Relaxed surfaces of BaAg9 (P-31m)

Miller indices refer to the conventional cell with roughly a = 5.0 Å, c = 10.4 Å. A slab's termination, or an adsorbate's site, needn't be the most stable one. Unless it was free, the lattice is the bulk crystal's, which may come from another functional.

A (0001) slab (9 Ag and 1 Ba atoms), relaxed in r2SCAN with the first 6 atoms held:
10
Lattice="4.9468 0 0 -2.4734 4.2841 0 0 0 23.5396" pbc="T T F"
Ag 1.683 0 10.801
Ag -0.841 1.457 10.801
Ag 1.632 2.827 10.801
Ag 0 0 13.22
Ag 2.473 1.428 13.22
Ag 0 2.856 13.22
Ba 0 0 8.005
Ag 3.3 0 15.614
Ag 0.824 1.427 15.614
Ag -1.65 2.858 15.614

A (11-22) slab (45 Ag and 5 Ba atoms), relaxed in r2SCAN:
50
Lattice="8.5682 0 0 0 11.7341 0 0 0 25.3776" pbc="T T F"
Ag 2.847 8.328 8.029
Ag 5.721 8.328 8.029
Ag 0 8.308 8.081
Ba 0 0.096 8.199
Ag 1.417 5.844 8.156
Ag 4.284 5.836 8.185
Ag 7.151 5.844 8.156
Ag 2.834 3.382 8.469
Ag 5.735 3.382 8.469
Ag 0 3.374 8.594
Ag 4.284 9.417 10.203
Ag 1.461 9.542 10.175
Ag 7.107 9.542 10.175
Ba 4.284 1.029 10.453
Ag 0 6.843 10.497
Ag 2.847 6.892 10.454
Ag 5.721 6.892 10.454
Ag 1.473 4.343 10.731
Ag 7.095 4.343 10.731
Ag 4.284 4.359 10.774
Ag 0 10.521 12.362
Ag 2.824 10.512 12.433
Ag 5.744 10.512 12.433
Ba 0 2.085 12.689
Ag 1.425 7.953 12.689
Ag 4.284 7.953 12.689
Ag 7.143 7.953 12.689
Ag 2.824 5.393 12.945
Ag 5.744 5.393 12.945
Ag 0 5.384 13.015
Ag 4.284 11.546 14.603
Ag 1.473 11.562 14.646
Ag 7.095 11.562 14.646
Ba 4.284 3.142 14.925
Ag 2.847 9.013 14.923
Ag 5.721 9.013 14.923
Ag 0 9.063 14.881
Ag 1.461 6.364 15.202
Ag 7.107 6.364 15.202
Ag 4.284 6.488 15.174
Ag 0 0.797 16.783
Ag 2.834 0.789 16.909
Ag 5.735 0.789 16.909
Ba 0 4.075 17.179
Ag 1.417 10.061 17.222
Ag 4.284 10.069 17.193
Ag 7.151 10.061 17.222
Ag 0 7.597 17.297
Ag 2.847 7.577 17.348
Ag 5.721 7.577 17.348

A (10-13) slab (36 Ag and 4 Ba atoms), relaxed in r2SCAN with the first 13 atoms held:
40
Lattice="4.9468 0 0 2.4734 16.6853 0 0 0 27.7232" pbc="T T F"
Ag 6.579 13.058 12.435
Ag 2.473 0.093 12.496
Ag 0.841 3.813 12.557
Ag 3.315 2.758 13.43
Ag 4.156 11.935 13.364
Ag 2.473 15.678 13.406
Ba 4.947 6.785 13.862
Ag 1.632 10.813 14.293
Ag 4.947 14.578 14.317
Ag 0.791 1.636 14.359
Ag 4.105 9.758 15.167
Ag 2.473 13.478 15.228
Ag 3.315 0.513 15.289
Ag 1.697 1.937 8.055
Ba 3.867 13.732 8.36
Ag 4.166 0.744 8.812
Ag 2.5 4.56 8.932
Ag 4.962 3.471 9.7
Ag 4.155 16.46 9.802
Ag 6.577 15.149 10.526
Ag 2.514 2.34 10.679
Ag 5.799 6.109 10.656
Ag 3.354 7.472 10.718
Ba 5.982 9.974 11.086
Ag 4.944 1.201 11.583
Ag 3.295 4.896 11.618
Ag 4.106 14.121 11.571
Ag 1.671 8.678 16.097
Ag 4.931 12.37 16.143
Ag 3.305 16.149 16.201
Ba 3.991 3.568 16.656
Ag 1.632 6.062 16.913
Ag 2.451 11.266 17.047
Ag 4.12 7.436 17.052
Ag 5.767 15.02 17.095
Ag 4.945 10.071 17.993
Ag 3.277 13.901 17.985
Ag 2.468 9.012 18.768
Ag 5.741 12.736 18.857
Ag 3.275 11.621 19.649
